Relaxed surfaces of TaFe3Ni12 (P4/mmm)

Miller indices refer to the conventional cell with roughly a = 3.6 Å, c = 14.3 Å. A slab's termination, or an adsorbate's site, needn't be the most stable one. Unless it was free, the lattice is the bulk crystal's, which may come from another functional.

A (001) slab with Ni5Ta beyond the crystal's formula (Fe6Ni29Ta3), relaxed in r2SCAN:
38
Lattice="3.5525 0 0 0 3.5525 0 0 0 46.8829" pbc="T T F"
Ni 1.776 0 7.526
Ni 0 1.776 7.526
Ta 0 0 9.263
Ni 1.776 1.776 9.291
Ni 1.776 0 11.149
Ni 0 1.776 11.149
Fe 0 0 12.904
Ni 1.776 1.776 12.876
Ni 1.776 0 14.624
Ni 0 1.776 14.624
Fe 0 0 16.36
Ni 1.776 1.776 16.364
Ni 1.776 0 18.102
Ni 0 1.776 18.102
Fe 0 0 19.811
Ni 1.776 1.776 19.852
Ni 1.776 0 21.593
Ni 0 1.776 21.593
Ta 0 0 23.442
Ni 1.776 1.776 23.442
Ni 1.776 0 25.29
Ni 0 1.776 25.29
Ni 1.776 1.776 27.031
Fe 0 0 27.072
Ni 1.776 0 28.781
Ni 0 1.776 28.781
Fe 0 0 30.523
Ni 1.776 1.776 30.519
Ni 1.776 0 32.259
Ni 0 1.776 32.259
Fe 0 0 33.979
Ni 1.776 1.776 34.006
Ni 1.776 0 35.734
Ni 0 1.776 35.734
Ta 0 0 37.62
Ni 1.776 1.776 37.591
Ni 1.776 0 39.356
Ni 0 1.776 39.356

A (001) slab with Fe3Ni11 beyond the crystal's formula (Fe9Ni35Ta2, net moment 17.5 μB), relaxed in r2SCAN:
46
Lattice="3.5525 0 0 0 3.5525 0 0 0 53.6532" pbc="T T F"
Ni 1.776 0 7.547
Ni 0 1.776 7.547
Fe 0 0 9.165
Ni 1.776 1.776 9.209
Ni 1.776 0 10.944
Ni 0 1.776 10.944
Fe 0 0 12.664
Ni 1.776 1.776 12.679
Ni 1.776 0 14.411
Ni 0 1.776 14.411
Fe 0 0 16.119
Ni 1.776 1.776 16.162
Ni 1.776 0 17.902
Ni 0 1.776 17.902
Ta 0 0 19.751
Ni 1.776 1.776 19.752
Ni 1.776 0 21.599
Ni 0 1.776 21.599
Ni 1.776 1.776 23.34
Fe 0 0 23.379
Ni 1.776 0 25.089
Ni 0 1.776 25.089
Fe 0 0 26.827
Ni 1.776 1.776 26.827
Ni 1.776 0 28.565
Ni 0 1.776 28.565
Fe 0 0 30.274
Ni 1.776 1.776 30.314
Ni 1.776 0 32.054
Ni 0 1.776 32.054
Ta 0 0 33.902
Ni 1.776 1.776 33.901
Ni 1.776 0 35.752
Ni 0 1.776 35.752
Fe 0 0 37.535
Ni 1.776 1.776 37.491
Ni 1.776 0 39.242
Ni 0 1.776 39.242
Fe 0 0 40.989
Ni 1.776 1.776 40.974
Ni 1.776 0 42.71
Ni 0 1.776 42.71
Ni 1.776 1.776 44.444
Fe 0 0 44.488
Ni 1.776 0 46.106
Ni 0 1.776 46.106

A (001) slab with Fe4Ni8 beyond the crystal's formula (Fe16Ni56Ta4, net moment 18.1 μB), relaxed in r2SCAN:
76
Lattice="3.5525 0 0 0 7.1049 0 0 0 46.6724" pbc="T T F"
Fe 0 5.329 7.321
Ni 0 1.776 7.517
Ni 1.776 3.564 7.533
Ni 1.776 7.094 7.533
Fe 0 0.018 9.172
Ni 1.776 1.776 9.204
Fe 0 3.535 9.172
Ni 1.776 5.329 9.191
Ni 0 1.776 10.937
Ni 1.776 3.558 10.934
Ni 0 5.329 10.931
Ni 1.776 7.1 10.934
Fe 0 3.554 12.632
Fe 0 7.104 12.632
Ni 1.776 1.776 12.679
Ni 1.776 5.329 12.677
Ni 1.776 0 14.415
Ni 0 1.776 14.414
Ni 1.776 3.553 14.415
Ni 0 5.329 14.415
Ta 0 0 16.261
Ni 1.776 1.776 16.263
Ta 0 3.552 16.261
Ni 1.776 5.329 16.261
Ni 1.776 0 18.11
Ni 0 1.776 18.11
Ni 1.776 3.553 18.11
Ni 0 5.329 18.11
Ni 1.776 1.776 19.849
Ni 1.776 5.329 19.849
Fe 0 0 19.888
Fe 0 3.553 19.888
Ni 1.776 0 21.598
Ni 0 1.776 21.598
Ni 1.776 3.552 21.598
Ni 0 5.329 21.598
Fe 0 0 23.336
Ni 1.776 1.776 23.336
Fe 0 3.552 23.336
Ni 1.776 5.329 23.336
Ni 1.776 0 25.075
Ni 0 1.776 25.075
Ni 1.776 3.552 25.075
Ni 0 5.329 25.075
Fe 0 0 26.784
Ni 1.776 1.776 26.823
Fe 0 3.552 26.784
Ni 1.776 5.329 26.824
Ni 1.776 0 28.562
Ni 0 1.776 28.563
Ni 1.776 3.552 28.562
Ni 0 5.329 28.562
Ta 0 0 30.411
Ni 1.776 1.776 30.411
Ta 0 3.553 30.411
Ni 1.776 5.329 30.409
Ni 1.776 0 32.258
Ni 0 1.776 32.258
Ni 1.776 3.552 32.258
Ni 0 5.329 32.259
Fe 0 0.001 34.04
Ni 1.776 1.776 33.995
Fe 0 3.551 34.04
Ni 1.776 5.329 33.993
Ni 1.776 0.005 35.739
Ni 0 1.776 35.741
Ni 1.776 3.547 35.739
Ni 0 5.329 35.735
Ni 1.776 1.776 37.481
Fe 0 3.57 37.5
Ni 1.776 5.329 37.468
Fe 0 7.087 37.5
Ni 1.776 0.011 39.14
Ni 1.776 3.541 39.14
Ni 0 5.329 39.155
Fe 0 1.776 39.352

A (001) slab with Fe8Ni20 beyond the crystal's formula (Fe20Ni68Ta4, net moment 39.5 μB), relaxed in r2SCAN:
92
Lattice="3.5525 0 0 0 7.1049 0 0 0 53.6532" pbc="T T F"
Fe 0 5.329 7.332
Ni 0 1.776 7.529
Ni 1.776 3.563 7.545
Ni 1.776 7.095 7.545
Fe 0 0.018 9.187
Ni 1.776 1.776 9.216
Fe 0 3.534 9.187
Ni 1.776 5.329 9.202
Ni 0 1.776 10.949
Ni 1.776 3.557 10.945
Ni 0 5.329 10.943
Ni 1.776 7.1 10.945
Ni 1.776 1.776 12.68
Fe 0 3.553 12.668
Ni 1.776 5.329 12.678
Fe 0 7.104 12.668
Ni 1.776 0 14.414
Ni 0 1.776 14.412
Ni 1.776 3.553 14.414
Ni 0 5.329 14.413
Fe 0 0 16.12
Fe 0 3.552 16.12
Ni 1.776 1.776 16.164
Ni 1.776 5.329 16.164
Ni 1.776 0 17.903
Ni 0 1.776 17.903
Ni 1.776 3.552 17.903
Ni 0 5.329 17.902
Ta 0 0 19.752
Ni 1.776 1.776 19.752
Ta 0 3.552 19.752
Ni 1.776 5.329 19.751
Ni 1.776 0 21.6
Ni 0 1.776 21.6
Ni 1.776 3.553 21.6
Ni 0 5.329 21.6
Ni 1.776 1.776 23.34
Ni 1.776 5.329 23.34
Fe 0 0 23.38
Fe 0 3.552 23.38
Ni 1.776 0 25.089
Ni 0 1.776 25.089
Ni 1.776 3.552 25.089
Ni 0 5.329 25.089
Fe 0 0 26.827
Ni 1.776 1.776 26.827
Fe 0 3.552 26.827
Ni 1.776 5.329 26.827
Ni 1.776 0 28.564
Ni 0 1.776 28.564
Ni 1.776 3.552 28.564
Ni 0 5.329 28.564
Fe 0 0 30.274
Ni 1.776 1.776 30.313
Fe 0 3.552 30.274
Ni 1.776 5.329 30.313
Ni 1.776 0 32.053
Ni 0 1.776 32.053
Ni 1.776 3.552 32.053
Ni 0 5.329 32.053
Ta 0 0 33.901
Ni 1.776 1.776 33.903
Ta 0 3.553 33.901
Ni 1.776 5.329 33.901
Ni 1.776 0 35.75
Ni 0 1.776 35.751
Ni 1.776 3.553 35.75
Ni 0 5.329 35.75
Fe 0 0 37.533
Ni 1.776 1.776 37.49
Fe 0 3.552 37.533
Ni 1.776 5.329 37.489
Ni 1.776 0 39.239
Ni 0 1.776 39.24
Ni 1.776 3.552 39.239
Ni 0 5.329 39.241
Fe 0 0.001 40.985
Ni 1.776 1.776 40.975
Fe 0 3.552 40.985
Ni 1.776 5.329 40.973
Ni 1.776 0.005 42.708
Ni 0 1.776 42.71
Ni 1.776 3.548 42.708
Ni 0 5.329 42.705
Ni 1.776 5.329 44.437
Ni 1.776 1.776 44.451
Fe 0 3.571 44.467
Fe 0 7.087 44.467
Ni 1.776 0.01 46.108
Ni 1.776 3.542 46.108
Ni 0 5.329 46.124
Fe 0 1.776 46.321

A (001) slab with Fe3Ni7 beyond the crystal's formula (Fe9Ni31Ta2, net moment 14.4 μB), relaxed in r2SCAN:
42
Lattice="3.5525 0 0 0 3.5525 0 0 0 50.1732" pbc="T T F"
Fe 0 0 7.439
Ni 1.776 1.776 7.542
Ni 1.776 0 9.189
Ni 0 1.776 9.189
Fe 0 0 10.923
Ni 1.776 1.776 10.939
Ni 1.776 0 12.669
Ni 0 1.776 12.669
Fe 0 0 14.377
Ni 1.776 1.776 14.419
Ni 1.776 0 16.158
Ni 0 1.776 16.158
Ta 0 0 18.008
Ni 1.776 1.776 18.007
Ni 1.776 0 19.857
Ni 0 1.776 19.857
Fe 0 0 21.639
Ni 1.776 1.776 21.598
Ni 1.776 0 23.348
Ni 0 1.776 23.348
Fe 0 0 25.087
Ni 1.776 1.776 25.087
Ni 1.776 0 26.825
Ni 0 1.776 26.825
Fe 0 0 28.534
Ni 1.776 1.776 28.575
Ni 1.776 0 30.317
Ni 0 1.776 30.317
Ta 0 0 32.165
Ni 1.776 1.776 32.167
Ni 1.776 0 34.015
Ni 0 1.776 34.015
Fe 0 0 35.797
Ni 1.776 1.776 35.754
Ni 1.776 0 37.505
Ni 0 1.776 37.505
Ni 1.776 1.776 39.234
Fe 0 0 39.25
Ni 1.776 0 40.984
Ni 0 1.776 40.984
Ni 1.776 1.776 42.631
Fe 0 0 42.734

A (001) slab with Fe5Ni13 beyond the crystal's formula (Fe8Ni25Ta, net moment 8.8 μB), relaxed in r2SCAN:
34
Lattice="3.5525 0 0 0 3.5525 0 0 0 43.1944" pbc="T T F"
Fe 0 0 7.551
Ni 1.776 1.776 7.649
Ni 1.776 0 9.299
Ni 0 1.776 9.299
Fe 0 0 11.035
Ni 1.776 1.776 11.045
Ni 1.776 0 12.776
Ni 0 1.776 12.776
Fe 0 0 14.51
Ni 1.776 1.776 14.518
Ni 1.776 0 16.254
Ni 0 1.776 16.254
Fe 0 0 17.964
Ni 1.776 1.776 18.005
Ni 1.776 0 19.747
Ni 0 1.776 19.747
Ta 0 0 21.599
Ni 1.776 1.776 21.596
Ni 1.776 0 23.45
Ni 0 1.776 23.45
Fe 0 0 25.233
Ni 1.776 1.776 25.19
Ni 1.776 0 26.942
Ni 0 1.776 26.942
Fe 0 0 28.69
Ni 1.776 1.776 28.675
Ni 1.776 0 30.42
Ni 0 1.776 30.42
Fe 0 0 32.171
Ni 1.776 1.776 32.157
Ni 1.776 0 33.876
Ni 0 1.776 33.876
Ni 1.776 1.776 35.521
Fe 0 0 35.666

A (001) slab with Fe3Ni3 beyond the crystal's formula (Fe9Ni27Ta2, net moment 11.3 μB), relaxed in r2SCAN:
38
Lattice="3.5525 0 0 0 3.5525 0 0 0 46.6724" pbc="T T F"
Fe 1.776 0 7.298
Ni 0 1.776 7.519
Fe 0 0 9.19
Ni 1.776 1.776 9.195
Ni 1.776 0 10.93
Ni 0 1.776 10.934
Fe 0 0 12.636
Ni 1.776 1.776 12.677
Ni 1.776 0 14.416
Ni 0 1.776 14.417
Ta 0 0 16.263
Ni 1.776 1.776 16.262
Ni 1.776 0 18.11
Ni 0 1.776 18.11
Ni 1.776 1.776 19.849
Fe 0 0 19.888
Ni 1.776 0 21.597
Ni 0 1.776 21.598
Fe 0 0 23.336
Ni 1.776 1.776 23.336
Ni 1.776 0 25.075
Ni 0 1.776 25.075
Fe 0 0 26.784
Ni 1.776 1.776 26.824
Ni 1.776 0 28.562
Ni 0 1.776 28.562
Ta 0 0 30.41
Ni 1.776 1.776 30.41
Ni 1.776 0 32.257
Ni 0 1.776 32.255
Fe 0 0 34.036
Ni 1.776 1.776 33.995
Ni 1.776 0 35.742
Ni 0 1.776 35.738
Fe 0 0 37.483
Ni 1.776 1.776 37.477
Ni 0 1.776 39.153
Fe 1.776 0 39.375
